Relaxed structures from a DFT study of Ir on Cu's site at the coherent twin boundary on (111) in Cu (Fm-3m)

They can include metastable forms and reference structures, such as a clean host or a free molecule. Learned potentials proposed many of the starting structures, and made any amorphous part.

A guest at one site (Cu191Ir), relaxed in r2SCAN:
192
Lattice="7.5852 -4.3793 0 0 8.7586 0 0 0 33.0426" pbc="T T T"
Cu 5.054 -2.918 2.068
Cu 1.28 -0.739 2.09
Cu 3.799 -0.733 2.067
Cu 6.32 -0.723 2.067
Cu 0 1.478 2.09
Cu 2.531 1.461 2.068
Cu 5.051 1.456 2.067
Cu 3.786 3.647 2.067
Cu 6.306 3.64 2.09
Cu 1.265 3.656 2.067
Cu 0 5.836 2.068
Cu 2.534 5.835 2.067
Cu 6.32 -3.649 4.14
Cu 2.533 -1.462 4.135
Cu 5.061 -1.461 4.131
Cu 1.265 0.73 4.14
Cu 3.789 0.727 4.131
Cu 6.32 0.734 4.131
Cu 0 2.925 4.135
Cu 2.524 2.918 4.131
Cu 5.052 2.917 4.135
Cu 1.265 5.113 4.131
Cu 3.796 5.106 4.131
Cu 0 7.298 4.14
Cu 3.794 -2.191 6.195
Cu 6.322 -2.189 6.197
Cu 0 0 6.201
Cu 2.529 -0.001 6.197
Cu 5.057 0 6.191
Cu 1.263 2.19 6.197
Cu 3.791 2.189 6.195
Cu 6.32 2.19 6.197
Cu 0 4.381 6.195
Cu 2.528 4.379 6.191
Cu 5.057 4.378 6.197
Cu 1.265 6.569 6.197
Cu 5.057 -2.92 8.263
Cu 1.265 -0.73 8.265
Cu 3.793 -0.729 8.262
Cu 6.32 -0.73 8.262
Cu 0 1.46 8.265
Cu 2.528 1.46 8.263
Cu 5.057 1.459 8.262
Cu 1.265 3.65 8.262
Cu 3.792 3.65 8.262
Cu 6.321 3.649 8.265
Cu 0 5.84 8.263
Cu 2.528 5.838 8.262
Cu 3.792 -2.189 10.328
Cu 6.321 -2.19 10.331
Cu 0 0 10.33
Cu 2.528 0 10.331
Cu 5.057 0 10.329
Cu 1.264 2.19 10.331
Cu 3.793 2.19 10.328
Cu 6.321 2.19 10.331
Cu 0 4.379 10.328
Cu 2.528 4.379 10.329
Cu 5.057 4.379 10.331
Cu 1.264 6.569 10.331
Cu 6.321 -3.649 12.392
Cu 2.529 -1.46 12.392
Cu 5.057 -1.46 12.391
Cu 1.264 0.73 12.392
Cu 3.793 0.73 12.391
Cu 6.321 0.73 12.391
Cu 0 2.92 12.392
Cu 2.529 2.92 12.391
Cu 5.057 2.919 12.392
Cu 1.264 5.109 12.391
Cu 3.792 5.109 12.391
Cu 0 7.299 12.392
Cu 5.057 -2.92 14.453
Cu 1.264 -0.73 14.454
Cu 3.793 -0.729 14.454
Cu 6.32 -0.73 14.454
Cu 0 1.46 14.454
Cu 2.528 1.46 14.453
Cu 5.057 1.459 14.454
Cu 1.265 3.649 14.454
Cu 3.792 3.65 14.454
Cu 6.321 3.649 14.454
Cu 0 5.84 14.453
Cu 2.528 5.839 14.454
Cu 3.793 -2.19 16.516
Cu 6.321 -2.189 16.516
Cu 0 0 16.516
Cu 2.529 0 16.516
Cu 5.057 0 16.516
Cu 1.264 2.19 16.516
Cu 3.793 2.19 16.516
Cu 6.321 2.189 16.516
Cu 0 4.379 16.516
Cu 2.528 4.379 16.516
Cu 5.056 4.379 16.516
Cu 1.264 6.569 16.516
Cu 6.321 -3.649 18.578
Cu 2.528 -1.46 18.578
Cu 5.057 -1.459 18.578
Cu 1.264 0.73 18.578
Cu 3.793 0.729 18.578
Cu 6.32 0.73 18.578
Cu 0 2.919 18.578
Cu 2.528 2.92 18.578
Cu 5.057 2.92 18.578
Cu 1.265 5.109 18.578
Cu 3.792 5.109 18.578
Cu 0 7.299 18.578
Cu 5.057 -2.919 20.639
Cu 1.264 -0.73 20.64
Cu 3.793 -0.73 20.641
Cu 6.321 -0.73 20.641
Cu 0 1.46 20.64
Cu 2.529 1.46 20.639
Cu 5.057 1.46 20.641
Cu 1.264 3.65 20.641
Cu 3.792 3.649 20.641
Cu 6.321 3.649 20.64
Cu 0 5.839 20.639
Cu 2.529 5.839 20.641
Cu 3.793 -2.19 22.703
Cu 6.321 -2.19 22.7
Cu 0 0 22.701
Cu 2.528 0 22.7
Cu 5.057 0 22.702
Cu 1.264 2.19 22.7
Cu 3.792 2.189 22.703
Cu 6.321 2.19 22.7
Cu 0 4.38 22.703
Cu 2.528 4.379 22.702
Cu 5.057 4.379 22.7
Cu 1.264 6.569 22.7
Cu 6.321 -3.649 24.766
Cu 2.528 -1.46 24.768
Cu 5.057 -1.459 24.77
Cu 1.265 0.73 24.766
Cu 3.793 0.729 24.77
Cu 6.32 0.73 24.77
Cu 0 2.919 24.768
Cu 2.528 2.92 24.77
Cu 5.057 2.92 24.768
Cu 1.265 5.109 24.77
Cu 3.792 5.109 24.77
Cu 0 7.298 24.766
Cu 3.791 -2.189 26.836
Cu 6.32 -2.19 26.834
Cu 0 0 26.83
Cu 2.529 0.001 26.834
Cu 5.057 0 26.84
Cu 1.265 2.189 26.834
Cu 3.794 2.191 26.836
Cu 6.322 2.189 26.834
Cu 0 4.377 26.836
Cu 2.528 4.379 26.84
Cu 5.057 4.38 26.834
Cu 1.263 6.568 26.834
Cu 5.052 -2.917 28.896
Cu 1.265 -0.73 28.892
Cu 3.789 -0.727 28.9
Cu 6.32 -0.734 28.9
Cu 0 1.46 28.892
Cu 2.533 1.462 28.896
Cu 5.061 1.461 28.9
Cu 1.265 3.645 28.9
Cu 6.32 3.649 28.892
Cu 3.796 3.652 28.9
Cu 0 5.834 28.896
Cu 2.524 5.84 28.9
Cu 6.306 -3.64 30.942
Cu 1.28 0.739 30.942
Cu 0 7.281 30.942
Cu 2.531 -1.461 30.964
Cu 5.051 -1.456 30.965
Cu 3.799 0.733 30.965
Cu 6.32 0.723 30.965
Cu 0 2.922 30.964
Cu 2.534 2.924 30.965
Cu 5.054 2.918 30.964
Cu 1.265 5.102 30.965
Cu 3.786 5.112 30.965
Cu 3.793 -2.19 33.037
Cu 6.306 -2.164 33.037
Ir 0 0 33.037
Cu 2.558 0 33.037
Cu 5.057 0 33.037
Cu 1.279 2.215 33.037
Cu 3.793 2.19 33.037
Cu 6.306 2.164 33.037
Cu 0 4.379 33.037
Cu 2.528 4.379 33.037
Cu 5.027 4.379 33.037
Cu 1.279 6.544 33.037
